Relaxed structures from a DFT study of an O vacancy near the interface of SiO2 on Si3N4

They can include metastable forms and reference structures, such as a clean host or a free molecule. Learned potentials proposed many of the starting structures, and made any amorphous part.

A periodic cell (H22N162O149Si194), relaxed in HSE06:
527
Lattice="11.3 11.3 0 -11.3 11.3 0 0.0291 0.0511 25.4063" pbc="T T T"
O -4.999 10.15 0.142
O 6.304 10.154 0.141
Si -4.436 8.63 0.246
Si 6.875 8.637 0.242
N 1.796 6.489 0.349
Si -8.078 9.729 0.311
Si 3.217 9.744 0.315
O -0.8 10.593 0.323
O 10.517 10.597 0.309
O -2.284 5.913 0.35
N -0.58 7.88 0.439
O -2.298 17.223 0.357
N 1.793 17.775 0.353
N -0.578 19.177 0.437
Si -1.666 2.258 0.669
Si -1.664 13.564 0.699
O 5.009 5.935 0.786
N -7.103 8.368 0.816
N 4.199 8.382 0.809
O 5.01 17.219 0.782
O -0.206 2.941 0.888
N 1.681 9.278 0.889
N 1.683 20.568 0.88
Si 1.174 2.035 1.014
O -0.215 14.259 0.955
N -7.52 11.148 1.09
N 3.782 11.156 1.097
Si 1.156 13.337 1.066
Si -5.164 16.107 1.079
Si 6.146 16.098 1.069
N -2.99 3.105 1.289
Si 3.486 3.85 1.323
Si -5.789 10.916 1.287
Si 5.513 10.918 1.288
N -2.998 14.406 1.297
Si 3.488 15.141 1.33
Si -1.288 6.623 1.408
Si -1.291 17.925 1.411
N -5.03 12.345 1.621
N 6.277 12.342 1.623
O 2.561 2.561 1.663
O 2.561 13.853 1.681
N -6.206 14.825 1.72
N 5.1 14.818 1.719
N -4.673 7.967 1.831
N 6.631 7.973 1.827
N -2.033 12.181 1.827
N 9.274 12.18 1.807
Si -0.675 11.137 1.882
Si 10.635 11.142 1.866
N -0.093 5.514 2.003
Si 1.526 6.144 1.97
N -0.098 16.816 2.008
Si 1.525 17.438 1.974
Si -3.523 12.906 2.078
Si 7.786 12.905 2.071
N 0.692 0.899 2.182
N 0.682 12.19 2.215
N 2.721 4.977 2.338
N 2.72 16.271 2.342
N -4.178 5.287 2.42
Si -6.266 8.421 2.378
Si 5.037 8.425 2.375
N -4.185 16.591 2.428
Si 1.307 9.202 2.582
Si 1.306 20.498 2.574
Si -5.781 13.466 2.72
Si 5.528 13.463 2.722
Si -3.255 3.899 2.8
N -6.094 10.061 2.802
N 5.209 10.063 2.804
Si -3.264 15.201 2.808
N -0.311 21.088 2.843
N -2.148 7.11 2.897
H -1.026 9.066 2.948
N -0.315 9.782 2.855
Si -7.543 11.025 2.884
Si 3.761 11.028 2.89
N -2.15 18.415 2.9
H -1.028 20.379 2.945
Si -3.904 6.925 2.951
Si -3.905 18.23 2.953
N 1.473 7.55 3.084
N 1.472 18.848 3.083
N -4.225 13.854 3.413
N 7.087 13.852 3.409
Si -0.316 4.621 3.457
H 3.622 6.898 3.467
N -8.915 10.187 3.51
N 2.389 10.189 3.517
Si -0.32 15.92 3.459
H 3.617 18.199 3.47
N -6.994 12.573 3.627
N 4.314 12.574 3.635
N 0.879 3.425 3.73
N -1.803 3.847 3.74
N -6.897 7.49 3.689
N 4.406 7.492 3.687
N 0.876 14.725 3.741
N -1.809 15.149 3.743
Si 0.716 1.692 3.805
Si 2.382 4.241 3.844
Si 0.711 12.993 3.83
Si 2.38 15.539 3.85
H -1.559 1.873 4.094
H -1.566 13.178 4.108
N -0.827 1.267 4.428
N -0.832 12.579 4.449
Si -1.646 6.713 4.532
Si -1.649 18.015 4.534
N -0.139 5.995 4.645
N -4.478 7.374 4.577
N 6.821 7.379 4.581
N -0.143 17.296 4.646
N 2.413 5.665 4.731
Si 1.343 6.917 4.728
N 2.411 16.965 4.734
Si 1.34 18.217 4.728
N -9.341 12.438 4.891
N 1.963 12.439 4.903
N 3.428 3.522 4.99
N 3.428 14.823 4.997
N -2.865 5.549 5.108
Si -9.41 10.714 5.096
Si 1.895 10.715 5.103
Si -7.778 13.159 5.1
Si 3.527 13.16 5.107
N -2.869 16.853 5.11
Si -6.06 7.2 5.157
Si 5.238 7.204 5.16
H -3.884 13.761 5.202
H 7.42 13.75 5.202
Si -2.272 4.016 5.457
Si -2.273 15.321 5.46
N 0.328 10.406 5.673
N 0.324 21.702 5.669
N -2.039 7.772 5.845
Si -1.015 11.602 5.779
Si 10.283 11.6 5.77
N -2.041 19.072 5.848
Si -3.518 6.842 5.918
Si -3.521 18.144 5.922
Si 3.304 4.983 5.96
N 4.863 5.661 6.021
N -3.239 14.009 5.961
N 8.064 14.002 5.961
Si 3.305 16.285 5.962
N 4.866 16.958 6.017
N 1.858 7.688 6.22
N -8.234 10.135 6.237
N 3.068 10.133 6.245
N 1.854 18.99 6.217
N -2.378 10.674 6.272
N 8.918 10.673 6.273
H -0.464 5.001 6.378
H -5.754 10.662 6.426
H 5.551 10.66 6.421
H -0.462 16.309 6.375
N -6.241 8.267 6.552
N 5.059 8.267 6.56
N -1.136 4.298 6.66
N -7.129 12.826 6.679
N 4.177 12.824 6.684
N -1.133 15.607 6.66
Si -7.949 8.516 6.798
Si 3.352 8.514 6.807
Si -2.008 9.077 6.893
Si -2.013 20.376 6.894
Si -7.028 11.124 6.969
Si 4.28 11.121 6.971
N -0.575 0.84 7.309
N -0.569 12.142 7.317
N 2.278 5.157 7.371
N -4.301 6.547 7.391
Si 0.353 10.629 7.38
N 2.283 16.462 7.376
Si -5.513 16.565 7.433
Si 5.792 16.563 7.428
N -4.303 17.847 7.397
Si 0.346 21.927 7.376
Si -3.834 13.783 7.55
Si 7.466 13.777 7.552
N -5.241 14.835 7.649
N 6.063 14.833 7.649
Si 1.832 6.78 7.746
N -3.61 9.154 7.731
N 7.686 9.153 7.737
Si -3.324 10.888 7.742
Si 7.976 10.886 7.747
Si 1.83 18.085 7.746
Si -4.976 8.127 7.845
Si 6.321 8.125 7.857
N -4.508 12.163 7.912
N 6.791 12.157 7.92
N -0.542 9.275 7.951
N -0.549 20.574 7.952
N -9.679 11.496 8.14
N 1.63 11.497 8.143
Si -6.627 13.838 8.083
Si 4.678 13.835 8.087
Si -1.053 3.781 8.248
Si -1.045 15.087 8.247
N 0.58 3.145 8.273
N 3.168 7.675 8.334
N 0.588 14.449 8.271
N 3.166 18.984 8.327
Si 0.521 1.481 8.41
Si 0.534 12.785 8.41
N -2.378 2.701 8.512
N -2.371 14.006 8.503
Si 1.952 4.051 8.628
Si 1.961 15.355 8.632
N -7.094 10.837 8.696
N 4.213 10.832 8.698
N 4.906 16.834 8.846
N 4.902 5.531 8.854
N 0.583 6.941 8.941
N -8.039 14.376 8.876
N 3.269 14.378 8.881
N 0.585 18.241 8.945
N 8.865 11.149 9.193
N -2.426 11.154 9.18
Si -5.643 11.662 9.229
Si 5.66 11.653 9.241
Si 0.243 8.596 9.301
Si 0.231 19.893 9.303
Si -8.717 10.96 9.43
Si 2.593 10.959 9.431
Si 4.301 18.307 9.437
Si 4.298 7 9.454
N -5.681 8.138 9.457
N 5.617 8.132 9.474
N -1.084 4.849 9.588
Si -1.888 12.748 9.575
Si 9.395 12.745 9.591
N -1.073 16.146 9.595
H -6.027 16.267 9.608
H 5.277 16.275 9.604
N -6.211 13.149 9.703
N 5.094 13.145 9.707
N 1.698 9.536 9.867
N 1.68 20.839 9.864
N -0.223 1.252 9.969
N -0.209 12.553 9.967
H -1.933 4.829 10.132
H -1.923 16.125 10.139
N 1.704 4.821 10.16
Si 0.242 5.731 10.2
N 1.714 16.122 10.165
Si 0.252 17.03 10.207
N -4.834 10.642 10.288
N 6.453 10.63 10.315
Si -7.743 13.584 10.409
Si 3.566 13.586 10.414
Si -3.25 11.174 10.669
Si 8.042 11.158 10.684
N -8.902 12.284 10.661
N 2.411 12.283 10.666
Si -5.428 9.131 10.835
N -0.387 8.674 10.893
Si 5.871 9.111 10.864
N -0.401 19.965 10.899
N 3.866 6.467 11.048
H -2.502 7.046 11.027
N -2.856 12.869 10.971
N 8.428 12.855 10.988
N 3.869 17.782 11.029
H -2.497 18.31 11.04
Si 0.64 0.844 11.368
Si 2.918 5.005 11.35
Si 0.656 12.145 11.366
Si 2.934 16.312 11.35
Si 1.185 9.195 11.467
Si 1.171 20.499 11.463
N -7.636 14.762 11.705
N 3.675 14.765 11.71
N -0.14 6.242 11.835
Si -1.328 7.534 11.762
N -0.124 17.539 11.845
Si -1.33 18.814 11.776
O -4.244 8.737 11.909
O 7.064 8.715 11.93
N -6.823 9.161 11.904
N 4.491 9.111 11.955
N 8.7 10.735 12.237
N -2.591 10.752 12.222
Si -7.529 7.627 12.31
N -10.351 10.665 12.27
N 0.964 10.666 12.271
Si 3.765 7.588 12.354
N 2.039 7.994 12.41
N 2.044 19.306 12.394
Si 9.07 12.446 12.499
Si -2.212 12.463 12.481
N -0.527 1.573 12.593
N -0.505 12.881 12.586
O 2.217 5.4 12.776
O 2.243 16.713 12.779
Si 1.14 6.601 12.934
O 5.617 16.017 12.937
Si 1.162 17.91 12.935
Si -3.855 9.928 12.989
Si 7.448 9.904 13.016
N -5.205 11.051 13.018
O -5.688 16.013 12.956
N 6.083 11.007 13.067
Si -6.777 14.815 13.244
N -1.691 8.16 13.313
Si -6.682 10.234 13.301
Si 4.537 14.816 13.252
N -1.715 19.417 13.334
Si 4.625 10.16 13.366
H -1.12 8.973 13.515
O -8.028 11.119 13.5
O 3.279 11.042 13.567
O -5.903 13.517 13.577
O 5.403 13.509 13.593
H -1.133 20.218 13.558
N -6.634 7.043 13.743
O -3.259 12.937 13.654
O 8.026 12.899 13.684
N 4.623 6.986 13.817
Si -9.587 10.744 13.786
Si 1.701 10.726 13.801
Si -5.283 5.95 13.908
O -3.84 6.743 13.88
Si -4.787 12.436 13.936
Si 6.495 12.404 13.971
Si -5.319 17.205 13.987
O -3.881 18.007 13.988
Si 0.109 1.871 14.126
Si 0.129 13.186 14.121
O 1.172 3.077 14.175
O 1.183 14.399 14.19
O 0.811 6.865 14.511
Si -2.891 7.935 14.511
O 0.846 18.192 14.512
O 3.588 3.727 14.596
N -3.729 9.436 14.637
O -10.374 11.859 14.61
O 0.955 11.881 14.608
O 3.606 15.032 14.606
Si -2.902 19.205 14.553
O 1.447 9.413 14.673
N 7.58 9.417 14.667
O 1.543 20.727 14.673
N -6.446 9.541 14.883
N 4.874 9.451 14.951
O -1.044 2.155 15.199
Si -6.77 7.912 15.232
O -1.041 13.461 15.178
O -5.093 5.159 15.32
Si 4.49 7.828 15.329
Si 2.233 3.284 15.394
O -4.899 11.829 15.45
Si 2.245 14.612 15.41
O -5.159 16.356 15.38
Si 1.479 8.016 15.46
O 6.374 11.793 15.487
Si 1.55 19.326 15.456
Si -5.011 10.192 15.614
Si 6.295 10.151 15.654
O 3.065 18.918 15.821
O 2.987 7.624 15.859
O -2.197 7.759 15.955
O -2.192 19.06 15.99
O -8.871 13.165 16.203
O 2.416 13.206 16.248
O -5.655 7.399 16.32
O 1.522 4.357 16.436
O 1.543 15.702 16.439
O 5.495 7.194 16.473
Si -4.964 5.968 16.709
Si -1.05 1.993 16.799
O -0.802 5.804 16.826
Si -1.052 13.321 16.779
Si -5.009 17.069 16.832
O 0.759 8.261 16.877
O -0.785 17.127 16.852
O 0.852 19.568 16.883
Si -2.005 6.798 17.235
O -5.145 9.985 17.227
O 8.766 12.842 17.167
O -2.542 12.908 17.155
O 0.108 0.985 17.275
O -3.476 6.099 17.338
O 6.179 9.923 17.267
O 0.084 12.296 17.268
O -3.482 17.377 17.35
Si -2.016 18.087 17.263
Si 0.209 4.674 17.384
Si -9.586 12.227 17.372
Si 1.687 12.22 17.363
Si 0.23 15.994 17.391
O -0.724 3.378 17.524
O -9.313 10.609 17.534
O 1.933 10.595 17.452
O -0.702 14.698 17.5
O 5.474 16.422 17.738
Si 1.15 9.299 18.073
Si 1.233 20.571 18.11
O -6.639 14.354 18.2
O 4.695 14.087 18.386
Si -3.304 13.145 18.547
Si 7.985 13.085 18.548
Si -5.422 15.43 18.461
Si -5.455 10.847 18.571
Si 5.854 10.759 18.628
O -6.852 11.662 18.6
O 7.283 14.545 18.586
O -4.028 14.587 18.598
O -1.653 7.529 18.653
O -0.279 9.748 18.699
O -4.387 12.008 18.692
O 6.856 11.99 18.701
O 2.279 12.863 18.729
O -8.994 12.991 18.675
Si 5.811 15.208 18.733
O -1.659 18.818 18.68
O -0.202 20.998 18.733
O 4.398 11.454 18.756
O 0.605 5.117 18.87
O 0.618 16.393 18.893
Si -7.41 13.139 18.984
Si 3.841 12.931 19.133
O 2.02 8.486 19.19
O 2.106 19.713 19.201
Si -1.367 8.877 19.53
Si -1.319 20.155 19.55
O 9.063 12.812 19.711
O -2.234 12.861 19.717
O -2.801 9.574 19.763
O 8.577 9.608 19.788
O -5.571 16.279 19.831
O -5.329 9.932 19.913
O 6.052 9.852 19.961
O 3.795 6.71 20.156
O 5.751 15.929 20.17
O 3.843 17.867 20.212
Si 0.751 5.019 20.472
Si 2.449 7.564 20.464
O -7.282 13.553 20.539
Si 0.749 16.271 20.495
Si 2.513 18.774 20.48
O 1.888 3.897 20.701
O 3.924 13.395 20.677
O 1.847 15.108 20.725
Si -3.988 9.883 20.836
Si 4.865 5.767 20.937
O 1.284 6.502 20.896
Si 7.393 9.876 20.875
O 1.323 17.741 20.919
O -0.723 8.793 21.031
Si 4.845 16.91 21.078
O -0.685 20.052 21.052
Si -2.352 12.325 21.239
Si 8.995 12.31 21.245
O -0.623 4.571 21.261
O -0.638 15.85 21.279
Si 3.215 3.335 21.426
O -3.659 11.36 21.472
O 7.682 11.363 21.503
Si 3.139 14.535 21.508
O -1.096 11.387 21.617
O 10.254 11.368 21.611
O 2.831 8.526 21.717
O 2.881 19.753 21.727
O 4.127 4.615 21.807
O 5.812 6.636 21.892
O -2.289 2.426 22.033
O -5.506 6.528 21.982
O -4.098 8.744 21.988
O 7.314 8.761 22.044
O -2.352 13.732 22.047
O 4.003 15.833 21.953
Si -0.498 9.983 22.139
Si -0.454 21.261 22.138
Si -1.215 3.579 22.441
O -10.176 10.263 22.373
O 1.073 10.302 22.397
Si -1.256 14.866 22.455
O -8.547 13.852 22.744
O 2.66 13.762 22.818
Si -4.501 7.422 22.866
Si 6.821 7.436 22.86
O 0.047 2.724 22.959
Si -9.11 9.204 22.969
Si 2.155 9.254 22.979
O -0.016 13.994 22.992
O -3.21 6.517 23.267
O -3.227 17.783 23.261
O -1.201 9.464 23.495
O -1.165 20.761 23.495
Si 1.481 2.984 23.623
O -1.943 4.365 23.663
O 1.498 4.662 23.703
Si 1.404 14.247 23.679
O -1.959 15.653 23.688
O 1.454 15.924 23.749
O 1.265 8.174 23.804
O 1.276 19.448 23.798
O 3.687 6.571 24.006
O 3.673 17.849 24.014
O -8.079 9.826 24.067
O 3.199 9.862 24.071
Si -2.955 5.384 24.415
N -5.191 7.794 24.391
N 6.121 7.799 24.386
Si -2.969 16.676 24.429
Si 2.552 5.536 24.581
Si 2.538 16.808 24.587
H -1.753 13.139 24.73
H 9.515 13.137 24.701
O 1.571 1.938 24.861
O 1.495 13.199 24.912
O -4.358 4.772 25.005
O -4.372 16.069 25.017
Si -6.592 7.167 25.136
Si 4.718 7.182 25.133
Si -1.348 9.275 25.089
Si -1.334 20.576 25.086
O 3.356 4.264 25.184
O 3.351 15.542 25.19
Si 1.073 8.008 25.394
O -2.862 8.89 25.371
O 8.447 8.904 25.36
Si 1.076 19.294 25.389
